Relaxed structures from a DFT study of interstitial C near the interface of SiO2 on 4H-SiC(11-20)

They can include metastable forms and reference structures, such as a clean host or a free molecule. Learned potentials proposed many of the starting structures, and made any amorphous part.

A periodic cell (C81H4O57Si106, charge +4), relaxed in r2SCAN:
248
Lattice="10.6618 0 0 0 10.0772 0 0.455 0.5969 26.1351" pbc="T T T"
C 8.099 2.132 0.502
Si 2.815 0.2 0.59
C 2.836 2.11 0.564
C 4.549 7.101 0.643
Si 6.341 7.629 0.638
C 6.42 9.533 0.592
Si 8.126 0.24 0.693
Si 6.323 2.742 0.731
Si 4.57 5.214 0.69
C 10.044 7.236 0.727
C 1.077 9.543 0.721
Si 1.03 2.662 0.759
C 0.933 4.556 0.773
C 6.335 4.612 0.785
Si 9.913 5.362 0.758
Si 1.165 7.662 0.873
Si 5.449 0.173 2.143
Si 9.009 2.741 2.104
Si 0.117 0.188 2.235
C 5.461 2.057 2.238
Si 3.693 2.691 2.159
C 3.687 4.577 2.224
C 9.028 4.632 2.25
C 7.271 7.118 2.207
Si 3.725 7.732 2.226
Si 9.041 7.781 2.222
C 3.668 9.633 2.175
C 9.014 9.671 2.214
C 0.123 2.07 2.255
Si 1.903 5.18 2.273
Si 7.237 5.232 2.278
C 1.986 7.058 2.364
Si 2.808 0.186 3.738
Si 8.126 0.211 3.75
C 2.796 2.076 3.726
C 8.134 2.1 3.702
Si 6.378 7.74 3.749
C 6.353 9.626 3.701
Si 1.009 2.696 3.781
Si 6.342 2.697 3.758
C 1.018 4.576 3.808
C 6.35 4.584 3.795
Si 4.569 5.216 3.764
Si 9.901 5.225 3.788
C 4.608 7.112 3.762
C 9.914 7.125 3.77
Si 1.036 7.731 3.821
C 1.028 9.621 3.751
Si 0.133 0.183 5.309
Si 5.465 0.179 5.277
C 0.127 2.068 5.318
C 5.464 2.068 5.3
Si 3.68 2.697 5.276
Si 9.011 2.707 5.271
C 3.69 4.583 5.307
C 9.018 4.59 5.32
Si 1.91 5.215 5.33
Si 7.235 5.22 5.319
C 1.922 7.108 5.344
C 7.25 7.113 5.298
Si 3.701 7.734 5.3
Si 9.023 7.741 5.308
C 3.689 9.622 5.281
C 9.013 9.632 5.284
Si 2.8 0.176 6.833
Si 8.126 0.181 6.835
C 2.796 2.069 6.823
C 8.126 2.072 6.822
Si 6.344 2.698 6.836
Si 4.574 5.215 6.844
C 4.582 7.108 6.836
C 9.911 7.113 6.845
Si 6.358 7.734 6.836
C 1.019 9.623 6.842
C 6.351 9.622 6.818
Si 1.016 2.698 6.85
C 1.023 4.583 6.865
C 6.353 4.583 6.856
Si 9.906 5.22 6.85
Si 1.028 7.734 6.866
C 5.456 2.067 8.379
C 10.786 2.07 8.397
Si 3.678 2.695 8.363
Si 9.012 2.701 8.361
C 3.688 4.58 8.385
C 9.018 4.584 8.387
Si 1.913 5.216 8.396
Si 7.24 5.217 8.386
C 1.915 7.109 8.399
C 7.245 7.109 8.375
Si 3.692 7.731 8.373
Si 9.02 7.734 8.38
C 3.682 9.619 8.371
C 9.012 9.622 8.371
Si 5.457 10.252 8.369
Si 10.789 10.255 8.387
C 2.783 2.062 9.9
C 8.108 2.065 9.903
Si 1.016 2.7 9.929
Si 6.331 2.697 9.917
C 1.024 4.583 9.942
C 6.354 4.581 9.931
Si 4.576 5.211 9.92
Si 9.914 5.221 9.91
C 4.583 7.103 9.901
C 9.916 7.11 9.918
Si 1.027 7.735 9.93
Si 6.357 7.732 9.907
C 1.009 9.626 9.931
C 6.34 9.622 9.91
Si 2.787 10.246 9.913
Si 8.115 10.245 9.906
Si 3.655 2.688 11.427
Si 9.004 2.708 11.399
C 7.269 7.11 11.441
Si 3.696 7.718 11.43
Si 9.036 7.735 11.448
C 9.001 9.624 11.448
Si 5.432 10.253 11.445
C 5.431 2.07 11.467
C 10.761 2.082 11.503
C 3.686 4.566 11.464
C 9.025 4.586 11.458
Si 1.925 5.22 11.47
Si 7.242 5.219 11.458
C 1.917 7.11 11.469
C 3.667 9.609 11.456
Si 10.775 10.254 11.47
C 2.717 2.032 12.934
Si 9.953 5.249 12.95
C 4.637 7.044 12.907
Si 6.37 7.745 12.949
C 8.066 2.046 12.968
Si 1.017 2.74 13.02
Si 6.297 2.701 13.009
C 6.368 4.576 13.024
Si 4.584 5.17 13.003
C 9.937 7.117 13.011
Si 1.07 7.743 13.024
C 0.983 9.628 13.022
C 6.296 9.639 12.982
Si 2.757 10.225 12.994
Si 8.073 10.213 12.97
C 1.067 4.623 13.06
Si 9.068 2.84 14.203
Si 3.558 2.606 14.449
Si 3.849 7.681 14.413
C 9.004 4.617 14.538
Si 7.236 5.327 14.506
C 7.245 7.173 14.503
Si 8.994 7.711 14.522
C 3.702 9.527 14.491
C 8.97 9.566 14.462
Si 10.689 10.177 14.531
C 5.352 2.044 14.554
C 3.72 4.502 14.594
Si 1.998 5.333 14.61
C 2.061 7.208 14.55
Si 5.435 10.216 14.574
C 10.633 2.014 14.68
H 8.459 9.907 15.369
H 2.892 2.094 15.665
O 4.747 7.268 15.747
O 5.57 2.74 15.818
O 0.947 5.02 15.829
O 3.041 9.493 15.809
O 6.196 9.472 15.828
O 6.43 5.043 15.895
Si 10.026 5.368 15.924
O 9.695 6.951 15.85
O 0.545 9.462 15.892
O 0.324 2.4 16.04
Si 4.977 4.314 16.001
Si 6.282 7.822 15.998
Si 1.782 8.403 15.999
C 8.26 2.023 16.932
Si 10.042 2.951 17.22
O 7.392 1.406 17.269
O 9.626 4.495 17.268
O 4.318 4.606 17.421
O 6.957 7.493 17.43
O 1.647 7.58 17.362
O 10.149 2.229 18.592
Si 7.16 8.139 18.929
Si 4.538 4.261 18.988
Si 1.736 7.764 18.976
O 8.606 8.897 18.96
O 5.848 9.076 19.108
O 3.968 2.791 19.232
O 3.316 8.009 19.215
O 6.122 4.274 19.292
O 0.628 8.894 19.356
O 3.675 10.411 19.607
O 1.411 6.43 19.843
Si 4.406 9.018 19.845
O 3.773 5.301 19.925
O 7.897 2.535 19.987
Si 9.835 9.178 20.011
Si 9.443 2.139 20.095
Si 3.295 1.734 20.227
O 7.189 7.11 20.16
O 1.703 2.003 20.288
O 9.681 0.629 20.503
Si 6.924 3.695 20.577
Si 2.49 5.698 20.826
O 10.195 3.185 21.03
O 7.753 4.875 21.275
Si 1.083 2.962 21.43
O 9.711 8.351 21.378
O 4.638 8.647 21.398
O 1.812 4.392 21.475
Si 7.174 6.344 21.59
O 5.912 3.15 21.683
O 3.741 1.81 21.772
O 3.027 6.643 22.026
O 5.659 6.335 22.167
Si 4.431 7.375 22.375
Si 5.028 2.211 22.635
O 8.106 6.972 22.758
Si 8.984 8.324 22.812
O 1.137 2.238 22.883
O 5.873 0.9 23.004
O 7.998 9.562 23.125
Si 7.189 0.648 23.894
O 8.07 2.014 23.914
O 4.436 7.911 23.901
O 4.556 2.966 23.979
O 10.057 3.747 24.033
O 10.142 8.275 23.957
Si 0.875 3.126 24.197
O 2.211 4.055 24.381
O 7.595 4.559 24.41
Si 8.645 3.301 24.704
Si 3.656 3.699 25.082
Si 3.969 8.374 25.352
Si 10.287 8.968 25.39
O 6.489 10.446 25.372
O 4.32 5.127 25.512
Si 7.772 5.805 25.462
O 7.46 7.434 25.453
O 3.866 10.015 25.464
O 9.172 10.134 25.519
O 0.968 9.979 25.551
O 0.751 2.453 25.668
H 6.004 2.875 25.714
O 9.382 5.66 25.654
O 2.471 7.777 25.69
H 1.915 5.543 26.034

A periodic cell (C81H4O57Si106, charge +1, net moment 1 μB), relaxed in r2SCAN:
248
Lattice="10.6618 0 0 0 10.0772 0 0.455 0.5969 26.1351" pbc="T T T"
C 8.115 2.117 0.518
Si 2.816 0.166 0.618
C 2.853 2.089 0.58
C 6.432 9.523 0.624
Si 8.131 0.217 0.711
Si 4.589 5.203 0.722
C 4.566 7.09 0.661
C 10.06 7.229 0.736
Si 6.358 7.628 0.662
Si 1.051 2.653 0.8
Si 6.342 2.73 0.763
C 0.949 4.545 0.791
C 6.353 4.602 0.81
Si 9.935 5.359 0.782
C 1.096 9.523 0.752
Si 1.186 7.678 0.882
Si 9.033 2.736 2.13
Si 0.136 0.181 2.221
Si 5.456 0.156 2.16
Si 3.715 2.678 2.183
C 3.697 4.562 2.24
C 7.28 7.113 2.222
Si 3.728 7.723 2.248
Si 9.056 7.778 2.228
C 3.682 9.626 2.195
C 9.025 9.665 2.226
C 5.475 2.045 2.254
C 0.133 2.065 2.276
C 9.037 4.627 2.264
Si 1.924 5.176 2.293
Si 7.26 5.229 2.303
C 1.992 7.045 2.371
Si 2.805 0.175 3.743
C 2.8 2.068 3.736
C 8.14 2.094 3.713
C 6.362 9.622 3.724
Si 8.132 0.202 3.75
Si 1.019 2.689 3.799
Si 6.358 2.689 3.775
C 1.023 4.57 3.821
C 6.355 4.578 3.809
Si 4.584 5.207 3.779
Si 9.917 5.22 3.801
C 4.617 7.107 3.776
C 9.921 7.121 3.781
Si 1.04 7.728 3.819
Si 6.384 7.738 3.76
C 1.032 9.616 3.764
Si 0.133 0.174 5.302
Si 5.464 0.173 5.277
C 0.128 2.065 5.327
C 5.464 2.066 5.309
Si 3.686 2.69 5.285
Si 9.018 2.7 5.28
C 3.688 4.58 5.316
C 9.019 4.586 5.327
Si 1.915 5.211 5.337
Si 7.244 5.214 5.329
C 1.923 7.105 5.349
C 7.254 7.11 5.31
Si 3.7 7.731 5.304
Si 9.024 7.74 5.308
C 3.689 9.619 5.291
C 9.014 9.63 5.295
Si 2.793 0.173 6.828
Si 8.122 0.177 6.827
C 2.79 2.067 6.829
C 8.12 2.071 6.823
Si 6.344 2.692 6.843
Si 4.575 5.211 6.848
C 4.58 7.106 6.844
Si 6.354 7.733 6.836
C 1.016 9.621 6.849
C 6.346 9.621 6.829
Si 1.014 2.692 6.856
C 1.018 4.58 6.871
C 6.349 4.58 6.863
Si 9.906 5.216 6.853
C 9.91 7.111 6.851
Si 1.024 7.733 6.863
C 5.446 2.067 8.385
C 10.777 2.069 8.402
Si 3.67 2.69 8.365
Si 9.002 2.694 8.36
C 3.68 4.578 8.389
C 9.011 4.582 8.389
Si 1.906 5.212 8.398
Si 7.235 5.213 8.388
C 1.909 7.107 8.402
C 7.24 7.108 8.38
Si 3.685 7.729 8.37
Si 9.014 7.733 8.376
C 3.674 9.617 8.376
C 9.004 9.621 8.373
Si 5.449 10.25 8.366
Si 10.78 10.252 8.381
C 2.771 2.061 9.9
C 8.099 2.065 9.893
Si 1.001 2.693 9.937
Si 6.323 2.691 9.922
C 1.013 4.58 9.943
C 6.343 4.579 9.932
Si 4.567 5.207 9.92
Si 9.903 5.215 9.912
C 4.574 7.101 9.904
C 9.908 7.107 9.917
Si 1.017 7.733 9.926
Si 6.348 7.731 9.906
C 0.998 9.624 9.933
C 6.329 9.621 9.916
Si 2.776 10.245 9.909
Si 8.106 10.247 9.899
Si 3.639 2.683 11.429
Si 8.981 2.695 11.403
C 7.258 7.108 11.443
Si 3.683 7.716 11.426
Si 9.028 7.732 11.443
C 8.989 9.619 11.444
Si 5.419 10.253 11.447
C 5.415 2.069 11.476
C 10.748 2.081 11.509
C 3.672 4.564 11.463
C 9.012 4.581 11.453
Si 1.908 5.213 11.47
Si 7.233 5.213 11.454
C 1.906 7.107 11.467
C 3.655 9.606 11.458
Si 10.762 10.256 11.467
C 2.698 2.034 12.923
C 8.057 2.051 12.918
C 4.624 7.04 12.905
Si 6.357 7.741 12.948
Si 0.988 2.729 13.05
Si 6.292 2.696 13.02
C 6.354 4.575 13.017
Si 4.571 5.165 12.999
Si 9.925 5.227 12.962
C 9.925 7.104 13
Si 1.05 7.742 13.015
C 0.969 9.624 13.021
C 6.281 9.635 12.988
Si 2.741 10.229 12.991
Si 8.059 10.222 12.959
C 1.05 4.619 13.054
Si 8.959 2.762 14.293
Si 3.533 2.6 14.441
Si 3.832 7.68 14.404
C 8.992 4.593 14.523
Si 7.233 5.307 14.499
C 2.045 7.205 14.543
C 7.231 7.16 14.506
Si 8.987 7.702 14.502
C 3.691 9.521 14.488
C 8.958 9.554 14.451
Si 10.669 10.191 14.526
C 5.319 2.043 14.564
C 10.627 2.029 14.64
C 3.694 4.503 14.587
Si 1.973 5.328 14.592
Si 5.419 10.221 14.578
H 8.443 9.87 15.361
H 2.82 2.091 15.63
O 7.932 2.083 15.649
O 4.736 7.263 15.741
O 0.934 5.021 15.816
O 9.689 6.946 15.829
O 3.028 9.48 15.814
O 6.181 9.475 15.837
O 5.386 2.688 15.895
O 6.408 4.97 15.867
Si 10.006 5.353 15.91
O 0.53 9.46 15.886
O 10.89 2.414 16.044
Si 4.931 4.296 16.002
Si 6.269 7.825 15.984
Si 1.761 8.398 15.983
C 8.254 2.199 16.815
Si 9.944 2.97 17.256
O 9.633 4.56 17.296
O 4.307 4.64 17.434
O 6.927 7.479 17.426
O 1.64 7.581 17.359
O 10.29 2.359 18.652
Si 7.148 8.127 18.917
O 8.604 8.858 18.95
Si 4.531 4.273 18.991
Si 1.729 7.763 18.967
O 5.845 9.073 19.114
O 3.935 2.815 19.249
O 3.306 8.028 19.214
O 6.112 4.277 19.302
O 0.62 8.885 19.355
O 3.698 10.427 19.625
O 3.778 5.316 19.94
O 1.417 6.433 19.85
Si 4.405 9.021 19.853
O 7.936 2.576 19.955
Si 9.822 9.181 19.998
Si 9.484 2.171 20.065
O 7.164 7.104 20.154
Si 3.305 1.743 20.256
O 9.661 0.639 20.436
O 1.712 1.968 20.354
Si 6.944 3.698 20.567
Si 2.488 5.694 20.837
O 10.19 3.144 21.117
O 7.759 4.889 21.268
O 9.707 8.382 21.383
O 4.627 8.637 21.403
Si 1.086 2.942 21.48
O 1.81 4.382 21.472
Si 7.17 6.351 21.591
O 5.949 3.14 21.683
O 3.779 1.821 21.788
O 3.022 6.638 22.039
O 5.654 6.333 22.17
Si 4.428 7.372 22.396
Si 5.065 2.22 22.659
O 8.106 6.99 22.741
Si 8.987 8.341 22.827
O 1.175 2.228 22.93
O 5.899 0.907 23.022
O 7.996 9.572 23.13
Si 7.206 0.653 23.939
O 8.088 2.02 23.925
O 4.442 7.907 23.912
O 4.581 2.988 23.985
O 10.142 8.277 23.963
O 10.08 3.734 24.055
Si 0.898 3.118 24.244
O 2.237 4.046 24.398
O 7.622 4.559 24.426
Si 8.666 3.294 24.743
Si 3.678 3.685 25.12
Si 3.98 8.361 25.382
Si 10.314 8.982 25.403
O 6.487 10.47 25.394
O 4.343 5.116 25.534
Si 7.79 5.793 25.5
O 7.47 7.419 25.467
O 0.977 9.962 25.526
O 3.887 9.999 25.48
O 9.155 10.114 25.521
O 0.768 2.448 25.703
H 6.025 2.887 25.735
O 9.401 5.646 25.675
O 2.491 7.751 25.702
H 1.935 5.534 26.057

A periodic cell (C81H4O57Si106, charge +2), relaxed in r2SCAN:
248
Lattice="10.6618 0 0 0 10.0772 0 0.455 0.5969 26.1351" pbc="T T T"
C 8.105 2.121 0.515
Si 2.81 0.173 0.61
C 2.84 2.093 0.574
C 6.421 9.527 0.612
Si 8.125 0.223 0.707
Si 4.577 5.204 0.712
C 4.555 7.092 0.657
C 10.051 7.23 0.735
Si 6.348 7.629 0.655
C 1.086 9.527 0.744
Si 1.036 2.651 0.777
Si 6.332 2.733 0.756
C 0.938 4.545 0.782
C 6.341 4.605 0.805
Si 9.923 5.36 0.775
Si 1.175 7.674 0.88
Si 9.024 2.737 2.125
Si 0.126 0.182 2.223
Si 5.45 0.161 2.155
Si 3.704 2.68 2.174
C 3.687 4.565 2.237
C 7.272 7.116 2.219
Si 3.723 7.725 2.243
Si 9.047 7.779 2.227
C 3.674 9.628 2.19
C 9.017 9.668 2.225
C 5.465 2.048 2.251
C 0.125 2.066 2.265
C 9.029 4.628 2.262
Si 1.913 5.176 2.283
Si 7.25 5.231 2.296
C 1.985 7.047 2.369
Si 2.803 0.178 3.741
C 2.795 2.07 3.736
C 8.134 2.096 3.715
C 6.356 9.624 3.72
Si 8.126 0.204 3.752
Si 1.015 2.691 3.79
Si 6.352 2.692 3.772
C 1.017 4.571 3.818
C 6.348 4.581 3.808
Si 4.577 5.21 3.774
Si 9.91 5.222 3.797
C 4.611 7.109 3.773
C 9.916 7.123 3.78
Si 1.036 7.729 3.819
Si 6.379 7.74 3.758
C 1.029 9.618 3.761
Si 0.131 0.177 5.303
Si 5.462 0.175 5.277
C 0.126 2.066 5.325
C 5.462 2.067 5.31
Si 3.684 2.693 5.282
Si 9.016 2.703 5.281
C 3.686 4.581 5.316
C 9.016 4.588 5.329
Si 1.913 5.213 5.332
Si 7.24 5.218 5.326
C 1.921 7.107 5.348
C 7.251 7.112 5.308
Si 3.698 7.733 5.303
Si 9.021 7.741 5.309
C 3.687 9.621 5.29
C 9.012 9.632 5.296
Si 2.795 0.174 6.83
Si 8.123 0.179 6.832
C 2.791 2.068 6.831
C 8.121 2.072 6.833
Si 6.345 2.696 6.842
Si 4.575 5.215 6.846
C 4.581 7.108 6.842
Si 6.355 7.735 6.836
C 1.018 9.622 6.849
C 6.348 9.623 6.829
Si 1.016 2.695 6.852
C 1.018 4.581 6.872
C 6.349 4.583 6.864
Si 9.907 5.219 6.852
C 9.911 7.113 6.852
Si 1.025 7.734 6.863
C 5.451 2.069 8.388
C 10.78 2.07 8.403
Si 3.676 2.693 8.364
Si 9.008 2.7 8.369
C 3.683 4.58 8.391
C 9.014 4.584 8.394
Si 1.911 5.217 8.395
Si 7.239 5.218 8.388
C 1.914 7.11 8.401
C 7.244 7.111 8.38
Si 3.69 7.731 8.37
Si 9.018 7.736 8.379
C 3.679 9.619 8.377
C 9.009 9.624 8.378
Si 5.454 10.251 8.369
Si 10.784 10.254 8.383
C 2.778 2.062 9.906
C 8.106 2.068 9.919
Si 1.01 2.699 9.931
Si 6.33 2.697 9.923
C 1.019 4.582 9.945
C 6.351 4.582 9.935
Si 4.575 5.213 9.919
Si 9.909 5.22 9.914
C 4.582 7.104 9.903
C 9.914 7.111 9.921
Si 1.025 7.735 9.927
Si 6.356 7.734 9.907
C 1.005 9.627 9.934
C 6.337 9.624 9.917
Si 2.784 10.246 9.912
Si 8.113 10.249 9.908
Si 3.652 2.689 11.428
Si 8.996 2.707 11.428
C 7.268 7.111 11.444
Si 3.695 7.718 11.427
Si 5.432 10.255 11.45
C 5.429 2.071 11.478
C 10.756 2.082 11.51
C 3.684 4.567 11.465
C 9.022 4.585 11.465
Si 1.92 5.219 11.469
Si 7.242 5.219 11.459
C 1.918 7.11 11.467
Si 9.037 7.737 11.45
C 3.667 9.609 11.459
C 8.998 9.626 11.452
Si 10.772 10.257 11.469
C 2.712 2.034 12.932
C 4.638 7.044 12.904
C 8.074 2.052 12.988
Si 1.006 2.74 13.024
Si 6.306 2.701 13.02
C 6.37 4.577 13.026
Si 4.587 5.17 13.001
Si 9.94 5.239 12.968
C 9.939 7.114 13.008
Si 1.065 7.744 13.017
Si 6.372 7.746 12.952
C 0.985 9.626 13.018
C 6.294 9.639 12.99
Si 2.756 10.228 12.994
Si 8.072 10.225 12.976
C 1.062 4.622 13.056
Si 3.555 2.608 14.444
Si 8.981 2.776 14.373
Si 3.848 7.682 14.406
C 9.018 4.619 14.534
Si 7.253 5.319 14.507
C 2.062 7.211 14.541
C 7.248 7.17 14.506
Si 9.003 7.712 14.516
C 3.703 9.525 14.491
C 8.977 9.567 14.461
Si 10.699 10.186 14.528
C 5.345 2.043 14.564
C 3.713 4.507 14.586
Si 1.995 5.337 14.594
Si 5.435 10.218 14.584
C 10.682 2.026 14.658
H 8.465 9.887 15.373
H 2.879 2.09 15.65
O 4.744 7.252 15.74
O 5.473 2.728 15.848
O 0.959 5.048 15.822
O 9.702 6.963 15.849
O 3.044 9.485 15.814
O 6.179 9.455 15.834
O 6.426 5.013 15.882
Si 10.031 5.375 15.924
O 0.55 9.461 15.889
O 0.392 2.439 15.996
Si 4.957 4.318 15.999
Si 6.278 7.812 15.993
Si 1.781 8.399 15.992
C 8.444 2.2 16.268
O 7.599 1.541 16.727
Si 10.011 2.942 17.165
O 9.683 4.52 17.285
O 4.31 4.629 17.423
O 6.938 7.474 17.432
O 1.645 7.584 17.364
O 10.123 2.209 18.538
Si 7.15 8.127 18.926
Si 4.527 4.279 18.99
Si 1.722 7.777 18.975
O 8.601 8.868 18.958
O 5.84 9.064 19.114
O 3.954 2.812 19.247
O 3.299 8.034 19.221
O 6.104 4.307 19.306
O 0.614 8.904 19.354
O 3.699 10.43 19.625
O 3.751 5.32 19.918
O 1.397 6.45 19.853
Si 4.403 9.023 19.857
Si 9.422 2.141 20.023
O 7.875 2.544 19.961
Si 9.817 9.185 20.009
Si 3.297 1.748 20.245
O 7.173 7.1 20.16
O 1.702 1.993 20.296
O 9.651 0.638 20.476
Si 6.918 3.698 20.571
Si 2.471 5.703 20.829
O 10.177 3.178 20.978
O 7.749 4.873 21.279
Si 1.052 2.96 21.418
O 9.705 8.371 21.385
O 4.625 8.639 21.406
O 1.786 4.393 21.458
Si 7.168 6.341 21.593
O 5.907 3.152 21.678
O 3.741 1.823 21.789
O 3.018 6.636 22.034
O 5.65 6.33 22.168
Si 4.424 7.368 22.39
Si 5.037 2.216 22.649
O 8.101 6.98 22.749
Si 8.979 8.334 22.825
O 1.11 2.247 22.873
O 5.882 0.906 23.008
O 7.986 9.565 23.133
Si 7.189 0.652 23.922
O 8.073 2.018 23.923
O 4.435 7.902 23.91
O 4.572 2.974 23.99
O 10.059 3.746 24.044
O 10.134 8.274 23.964
Si 0.877 3.121 24.207
O 2.225 4.036 24.375
O 7.603 4.559 24.424
Si 8.65 3.297 24.731
Si 3.662 3.685 25.106
Si 3.971 8.361 25.373
Si 10.302 8.978 25.4
O 6.479 10.47 25.388
O 4.325 5.116 25.529
Si 7.777 5.796 25.49
O 7.46 7.423 25.464
O 0.97 9.964 25.533
O 3.876 10 25.476
O 9.157 10.12 25.523
O 0.758 2.45 25.675
H 6.015 2.882 25.731
O 9.387 5.65 25.671
O 2.48 7.754 25.7
H 1.922 5.535 26.046

A periodic cell (C81H4O57Si106, charge +1, net moment 1 μB), relaxed in r2SCAN:
248
Lattice="10.6618 0 0 0 10.0772 0 0.455 0.5969 26.1351" pbc="T T T"
C 8.098 2.126 0.519
Si 2.799 0.175 0.624
C 2.824 2.095 0.583
C 6.412 9.534 0.61
Si 8.114 0.225 0.707
Si 4.568 5.205 0.717
C 4.549 7.094 0.66
C 10.047 7.234 0.734
Si 6.34 7.638 0.658
Si 1.019 2.648 0.767
Si 6.325 2.737 0.767
C 0.93 4.543 0.777
C 6.332 4.609 0.813
Si 9.918 5.364 0.778
C 1.082 9.527 0.755
Si 1.172 7.682 0.882
Si 9.019 2.74 2.132
Si 0.122 0.183 2.222
Si 5.445 0.162 2.16
Si 3.696 2.681 2.184
C 3.683 4.565 2.24
C 7.267 7.12 2.22
Si 3.716 7.725 2.249
Si 9.044 7.782 2.227
C 3.671 9.63 2.199
C 9.01 9.67 2.226
C 5.46 2.049 2.26
C 0.119 2.067 2.263
C 9.024 4.631 2.265
Si 1.909 5.174 2.285
Si 7.246 5.235 2.303
C 1.979 7.045 2.369
Si 2.799 0.177 3.749
C 2.794 2.069 3.746
C 8.134 2.097 3.723
C 6.355 9.625 3.727
Si 8.126 0.204 3.756
Si 1.012 2.689 3.794
Si 6.351 2.691 3.782
C 1.015 4.571 3.819
C 6.348 4.581 3.813
Si 4.576 5.208 3.78
Si 9.909 5.221 3.801
C 4.609 7.108 3.777
C 9.913 7.123 3.782
Si 1.034 7.728 3.82
Si 6.378 7.741 3.762
C 1.026 9.618 3.766
Si 0.134 0.174 5.308
Si 5.465 0.173 5.285
C 0.131 2.065 5.332
C 5.465 2.066 5.322
Si 3.686 2.689 5.296
Si 9.018 2.699 5.291
C 3.687 4.579 5.321
C 9.018 4.586 5.332
Si 1.913 5.209 5.335
Si 7.242 5.214 5.332
C 1.921 7.105 5.349
C 7.252 7.11 5.312
Si 3.699 7.73 5.307
Si 9.023 7.74 5.313
C 3.689 9.619 5.3
C 9.014 9.631 5.303
Si 2.801 0.171 6.842
Si 8.13 0.176 6.841
C 8.13 2.07 6.846
C 4.585 7.104 6.847
Si 6.36 7.731 6.841
C 6.353 9.619 6.839
C 2.8 2.066 6.85
Si 1.021 2.69 6.866
Si 6.352 2.689 6.858
C 1.024 4.578 6.875
C 6.354 4.578 6.87
Si 4.58 5.208 6.852
Si 9.911 5.213 6.858
C 9.915 7.109 6.856
Si 1.029 7.731 6.866
C 1.023 9.619 6.856
C 5.465 2.062 8.41
C 10.796 2.067 8.419
Si 3.686 2.685 8.391
Si 9.019 2.69 8.388
C 3.691 4.574 8.398
C 9.023 4.578 8.398
Si 1.916 5.208 8.401
Si 7.248 5.207 8.393
C 1.921 7.104 8.405
C 7.252 7.103 8.386
Si 3.696 7.727 8.375
Si 9.027 7.73 8.386
C 3.688 9.615 8.393
C 9.019 9.619 8.389
Si 5.465 10.245 8.381
Si 10.796 10.25 8.393
C 2.796 2.058 9.942
C 8.132 2.062 9.94
Si 6.353 2.682 9.947
C 1.03 4.576 9.949
C 6.359 4.571 9.939
Si 4.585 5.2 9.923
Si 9.917 5.206 9.922
C 4.593 7.097 9.908
C 9.925 7.101 9.927
Si 1.034 7.73 9.93
Si 6.37 7.724 9.913
C 1.019 9.62 9.943
C 6.353 9.613 9.931
Si 2.796 10.244 9.931
Si 8.132 10.244 9.923
Si 1.022 2.689 9.96
C 7.286 7.088 11.448
Si 3.702 7.721 11.421
C 5.457 2.057 11.51
C 10.799 2.078 11.541
Si 3.682 2.672 11.475
Si 9.018 2.683 11.474
C 3.691 4.555 11.468
C 9.034 4.57 11.464
Si 1.924 5.209 11.474
Si 7.259 5.192 11.458
C 1.932 7.104 11.471
Si 9.055 7.73 11.458
C 3.683 9.61 11.489
C 9.019 9.617 11.467
Si 5.454 10.242 11.463
Si 10.796 10.258 11.48
C 4.659 7.033 12.895
Si 6.399 7.718 12.949
C 8.091 2.033 13.017
C 2.805 2.061 13.035
C 1.067 4.616 13.046
C 6.368 4.55 13.022
Si 4.597 5.165 12.974
Si 9.938 5.222 12.973
C 9.954 7.107 13.012
Si 1.066 7.754 13.006
C 1.011 9.628 13.025
C 6.331 9.596 12.994
Si 2.782 10.241 13.038
Si 8.105 10.213 12.999
Si 1.048 2.718 13.096
Si 6.343 2.67 13.053
Si 3.816 7.643 14.356
Si 8.993 2.717 14.457
C 9.031 4.596 14.494
Si 7.285 5.251 14.493
C 7.266 7.117 14.511
C 2.051 7.209 14.543
Si 9.032 7.686 14.538
C 3.74 9.469 14.532
C 8.997 9.542 14.495
Si 10.709 10.217 14.526
C 5.443 1.97 14.63
C 10.736 2.034 14.604
Si 3.644 2.691 14.578
C 3.697 4.605 14.598
Si 1.93 5.341 14.567
Si 5.469 10.148 14.56
H 8.513 9.926 15.401
O 4.78 6.978 15.747
H 2.937 2.197 15.776
O 6.374 4.913 15.837
O 0.948 5.05 15.824
O 6.134 9.353 15.849
Si 10.003 5.302 15.938
O 9.697 6.915 15.871
O 3.137 9.378 15.885
O 0.614 9.497 15.877
O 8.473 2.325 15.978
O 0.355 2.424 16.009
C 5.576 2.464 16.005
Si 4.772 5.158 15.997
Si 6.367 7.751 15.995
Si 1.783 8.39 16.002
Si 9.703 2.787 16.968
O 5.876 2.031 17.061
O 9.598 4.41 17.236
O 1.621 7.575 17.371
O 4.261 4.96 17.485
O 6.937 7.401 17.456
O 9.723 2.043 18.359
Si 7.14 8.113 18.941
Si 4.496 4.416 19.005
Si 1.679 7.831 18.976
O 8.569 8.88 18.954
O 5.817 9.026 19.087
O 3.844 2.972 19.203
O 3.238 8.168 19.205
O 6.069 4.37 19.324
O 0.564 8.95 19.332
O 3.833 0.482 19.59
Si 4.391 9.091 19.846
Si 9.299 2.128 19.92
O 1.382 6.522 19.883
O 3.762 5.44 19.989
Si 9.777 9.223 20.009
O 7.749 2.512 20.066
Si 3.29 1.838 20.201
O 1.684 1.985 20.243
O 7.171 7.108 20.182
O 9.607 0.668 20.491
Si 6.855 3.734 20.6
O 10.153 3.211 20.75
Si 2.438 5.754 20.859
Si 0.984 2.981 21.314
O 7.721 4.889 21.304
O 1.74 4.41 21.395
O 9.678 8.395 21.381
O 4.574 8.673 21.393
Si 7.15 6.359 21.62
O 5.811 3.263 21.712
O 3.704 1.889 21.76
O 2.973 6.669 22.087
O 5.626 6.378 22.175
Si 4.391 7.408 22.395
Si 4.994 2.251 22.647
O 1.013 2.302 22.791
O 8.092 6.999 22.763
Si 8.963 8.36 22.828
O 5.874 0.95 22.97
O 7.959 9.584 23.128
Si 7.163 0.677 23.913
O 8.059 2.035 23.922
O 4.43 7.947 23.91
O 4.543 2.944 24.022
O 10.034 3.772 24.044
O 10.124 8.298 23.958
Si 0.853 3.136 24.168
O 2.218 4.029 24.34
O 7.585 4.571 24.431
Si 8.634 3.309 24.74
Si 3.637 3.685 25.118
Si 3.965 8.374 25.384
Si 10.301 8.992 25.401
O 6.463 10.482 25.377
O 4.309 5.115 25.532
Si 7.765 5.804 25.501
O 7.448 7.429 25.466
O 0.969 9.965 25.526
O 3.871 10.011 25.487
O 9.148 10.127 25.523
O 0.755 2.46 25.641
H 6.006 2.891 25.742
O 9.375 5.657 25.677
O 2.478 7.757 25.701
H 1.913 5.538 26.043
